Relaxed structures: Pnma Pt2Ge3(100) on P4/mmm NbRu(110)

2 cells of Pt2Ge3(100) on 3 of NbRu(110), with [010] along [001]; the film is strained by +3.9% and −1.0% in the plane and −0.9% along its normal. The learned potential PET-MAD placed the film on the substrate, for up to three pairs of terminations. DFT then relaxed up to 6 Å on each side of the interface, with the rest of the substrate held and the rest of the film rigid, and the same atoms of each slab alone.

The interface (24 Ge, 18 Nb, 16 Pt and 18 Ru atoms), relaxed in r2SCAN+rVV10:
76
Lattice="3.3987 0 0 0 12.8919 0 0 0 40.96" pbc="T T F"
Nb 3.311 2.149 6.813
Nb 3.311 6.446 6.813
Nb 3.311 10.743 6.813
Ru 1.794 4.287 6.996
Ru 1.794 8.584 6.996
Ru 1.794 12.882 6.996
Ru 1.672 2.143 9.036
Nb 0.021 4.295 8.974
Ru 1.672 6.44 9.036
Nb 0.021 8.592 8.974
Ru 1.672 10.737 9.036
Nb 0.021 12.889 8.974
Nb 3.389 2.148 11.185
Ru 1.712 4.295 11.191
Nb 3.389 6.445 11.185
Ru 1.712 8.593 11.191
Nb 3.389 10.742 11.185
Ru 1.712 12.89 11.191
Ru 1.696 6.49 13.249
Ru 1.698 2.09 13.282
Nb 3.396 4.298 13.319
Nb 3.393 8.656 13.407
Nb 3.394 12.819 13.377
Ru 1.697 10.757 13.472
Ru 1.696 4.304 15.278
Nb 0 6.619 15.32
Nb 0.001 1.991 15.367
Ru 1.7 8.786 15.706
Nb 0.001 10.782 15.743
Ru 1.699 12.827 15.699
Nb 3.393 4.366 17.221
Ru 1.701 2.232 17.408
Ru 1.698 6.52 17.429
Ru 1.7 10.797 17.867
Nb 3.389 8.451 17.985
Nb 3.389 0.045 18.075
Pt 1.692 4.464 19.281
Ge 1.692 1.822 19.744
Ge 1.692 6.862 19.887
Ge 3.395 10.288 19.992
Pt 1.695 12.143 20.322
Ge 3.393 3.942 20.94
Pt 3.392 8.014 21.278
Pt 3.391 1.51 21.535
Ge 3.392 12.01 22.464
Ge 3.392 5.71 22.564
Ge 1.693 8.93 23.001
Ge 1.693 2.452 23.21
Pt 1.693 4.816 24.211
Pt 1.693 11.195 24.157
Pt 3.393 0.92 24.398
Pt 3.393 7.366 24.398
Ge 3.392 3.248 25.422
Ge 3.392 9.694 25.422
Ge 1.693 0.161 26.109
Ge 1.693 6.607 26.109
Pt 1.691 4.184 27.059
Pt 1.691 10.63 27.059
Ge 1.693 1.814 28.007
Ge 1.693 8.26 28.007
Ge 3.392 5.038 28.678
Ge 3.392 11.484 28.678
Pt 3.391 0.951 29.604
Pt 3.391 7.397 29.604
Ge 3.392 3.363 30.572
Ge 3.392 9.809 30.572
Ge 1.696 0.011 31.283
Ge 1.696 6.456 31.283
Pt 1.694 4.157 32.321
Pt 1.694 10.603 32.321
Pt 3.397 1.607 32.452
Pt 3.397 8.053 32.452
Ge 3.395 5.655 33.535
Ge 3.395 12.101 33.535
Ge 1.697 2.369 34.166
Ge 1.697 8.815 34.166

The slab of P4/mmm NbRu(110) alone (18 Nb and 18 Ru atoms), relaxed in r2SCAN+rVV10:
36
Lattice="3.3987 0 0 0 12.8919 0 0 0 24" pbc="T T F"
Nb 3.311 2.149 6.547
Nb 3.311 6.446 6.547
Nb 3.311 10.743 6.547
Ru 1.794 4.287 6.73
Ru 1.794 8.584 6.73
Ru 1.794 12.882 6.73
Nb 0.021 4.295 8.708
Nb 0.021 8.592 8.708
Nb 0.021 12.889 8.708
Ru 1.672 2.143 8.77
Ru 1.672 6.44 8.77
Ru 1.672 10.737 8.77
Nb 3.389 2.148 10.919
Ru 1.712 4.295 10.926
Nb 3.389 6.445 10.919
Ru 1.712 8.593 10.926
Nb 3.389 10.742 10.919
Ru 1.712 12.89 10.926
Nb 3.394 -0.001 13.079
Ru 1.712 2.148 13.081
Nb 3.395 4.297 13.079
Ru 1.713 6.446 13.08
Nb 3.394 8.595 13.079
Ru 1.711 10.743 13.082
Ru 1.694 0.002 15.232
Ru 1.69 4.298 15.229
Ru 1.693 8.593 15.231
Nb 0.029 2.15 15.269
Nb 0.029 6.445 15.269
Nb 0.029 10.743 15.27
Ru 1.845 2.159 17.233
Ru 1.848 6.442 17.232
Ru 1.84 10.742 17.233
Nb 3.312 0.001 17.483
Nb 3.327 4.298 17.494
Nb 3.318 8.595 17.487

The strained slab of Pnma Pt2Ge3(100) alone (24 Ge and 16 Pt atoms), relaxed in r2SCAN+rVV10:
40
Lattice="3.3987 0 0 0 12.8919 0 0 0 28" pbc="T T F"
Pt 1.695 4.447 6.527
Ge 1.695 1.765 6.88
Ge 1.695 6.8 7.21
Ge 3.394 10.371 7.629
Pt 1.695 12.14 7.926
Ge 3.394 3.938 8.102
Pt 3.394 8.008 8.581
Pt 3.394 1.565 8.803
Ge 3.394 5.705 9.814
Ge 3.394 12.119 9.845
Ge 1.695 8.928 10.355
Ge 1.695 2.481 10.48
Pt 1.694 4.82 11.495
Pt 1.695 11.232 11.519
Pt 3.394 0.953 11.714
Pt 3.394 7.399 11.714
Ge 3.394 3.28 12.739
Ge 3.394 9.726 12.739
Ge 1.695 0.193 13.425
Ge 1.695 6.639 13.425
Pt 1.693 4.217 14.375
Pt 1.693 10.663 14.375
Ge 1.695 1.847 15.323
Ge 1.695 8.292 15.323
Ge 3.393 5.07 15.994
Ge 3.393 11.516 15.994
Pt 3.393 0.983 16.92
Pt 3.393 7.429 16.92
Ge 3.393 3.395 17.889
Ge 3.393 9.841 17.889
Ge 1.698 0.043 18.599
Ge 1.698 6.489 18.599
Pt 1.696 4.19 19.637
Pt 1.696 10.636 19.637
Pt 0 1.639 19.769
Pt 0 8.085 19.769
Ge 3.397 5.687 20.851
Ge 3.397 12.133 20.851
Ge 1.699 2.402 21.483
Ge 1.699 8.848 21.483

The interface (24 Ge, 18 Nb, 16 Pt and 18 Ru atoms), relaxed in r2SCAN+rVV10:
76
Lattice="3.3987 0 0 0 12.8919 0 0 0 40.96" pbc="T T F"
Nb 3.311 2.149 6.68
Nb 3.311 6.446 6.68
Nb 3.311 10.743 6.68
Ru 1.794 4.287 6.864
Ru 1.794 8.584 6.864
Ru 1.794 12.882 6.864
Nb 0.021 4.295 8.841
Nb 0.021 8.592 8.841
Nb 0.021 12.889 8.841
Ru 1.672 2.143 8.903
Ru 1.672 6.44 8.903
Ru 1.672 10.737 8.903
Nb 3.389 2.148 11.052
Ru 1.712 4.295 11.059
Nb 3.389 6.445 11.052
Ru 1.712 8.593 11.059
Nb 3.389 10.742 11.052
Ru 1.712 12.89 11.059
Nb 3.395 0.009 13.247
Ru 1.704 2.179 13.206
Nb 3.398 4.341 13.201
Nb 0 8.521 13.191
Ru 1.703 10.712 13.178
Ru 1.705 6.424 13.263
Ru 1.699 12.863 15.235
Nb 0.002 2.24 15.436
Ru 1.7 4.312 15.417
Ru 1.704 8.566 15.404
Nb 0.004 10.597 15.363
Nb 0.007 6.456 15.516
Ru 1.704 10.888 17.235
Ru 1.701 1.884 17.314
Ru 1.71 6.467 17.417
Nb 0.001 12.824 17.571
Nb 0.001 4.3 17.821
Nb 0.001 8.56 17.966
Ge 1.702 3.078 19.481
Ge 1.701 10.07 19.501
Ge 0.005 6.388 19.588
Ge 0.003 0.145 20.18
Pt 0.003 4.165 21.016
Pt 1.702 7.948 21.017
Pt 0.002 10.651 21.167
Pt 1.702 1.544 21.404
Ge 1.702 5.731 22.148
Ge 1.702 12.177 22.407
Ge 0.002 8.674 22.822
Ge 0.002 2.422 23.055
Pt 0.003 4.799 23.842
Pt 0.003 11.167 23.945
Ge 0.002 0.657 24.836
Ge 0.002 7.103 24.836
Ge 1.702 3.877 25.503
Ge 1.702 10.323 25.503
Pt 1.702 1.509 26.451
Pt 1.702 7.955 26.451
Ge 1.705 5.53 27.403
Ge 1.705 11.976 27.403
Ge 0.005 2.446 28.089
Ge 0.005 8.892 28.089
Pt 0.005 4.773 29.113
Pt 0.005 11.219 29.113
Pt 1.704 0.897 29.343
Pt 1.704 7.343 29.343
Ge 1.705 3.226 30.348
Ge 1.705 9.672 30.348
Ge 0.005 0.135 31.049
Ge 0.005 6.581 31.049
Pt 0.002 4.162 32.019
Pt 0.002 10.607 32.019
Ge 0.006 1.817 32.937
Ge 0.006 8.263 32.937
Ge 1.703 4.98 33.652
Ge 1.703 11.426 33.652
Pt 1.705 0.829 34.278
Pt 1.705 7.275 34.278

The strained slab of Pnma Pt2Ge3(100) alone (24 Ge and 16 Pt atoms), relaxed in r2SCAN+rVV10:
40
Lattice="3.3987 0 0 0 12.8919 0 0 0 28" pbc="T T F"
Ge 1.702 3.293 6.486
Ge 1.702 9.739 6.486
Ge 0.003 0.022 7.255
Ge 0.003 6.468 7.255
Pt 0.003 4.022 8.214
Pt 0.003 10.468 8.214
Pt 1.703 1.527 8.376
Pt 1.703 7.973 8.376
Ge 1.702 5.626 9.452
Ge 1.702 12.072 9.452
Ge 0.003 2.332 10.153
Ge 0.003 8.777 10.153
Pt 0.003 4.711 11.105
Pt 0.003 11.157 11.105
Ge 0.002 0.597 12.023
Ge 0.002 7.043 12.023
Ge 1.702 3.817 12.69
Ge 1.702 10.263 12.69
Pt 1.702 1.45 13.638
Pt 1.702 7.896 13.638
Ge 1.705 5.471 14.59
Ge 1.705 11.916 14.59
Ge 0.005 2.387 15.277
Ge 0.005 8.833 15.277
Pt 0.004 4.713 16.3
Pt 0.004 11.159 16.3
Pt 1.703 0.838 16.53
Pt 1.703 7.283 16.53
Ge 1.705 3.167 17.535
Ge 1.705 9.613 17.535
Ge 0.005 0.075 18.236
Ge 0.005 6.521 18.236
Pt 0.002 4.102 19.206
Pt 0.002 10.548 19.206
Ge 0.006 1.757 20.124
Ge 0.006 8.203 20.124
Ge 1.703 4.92 20.84
Ge 1.703 11.367 20.84
Pt 1.705 0.77 21.466
Pt 1.705 7.216 21.466
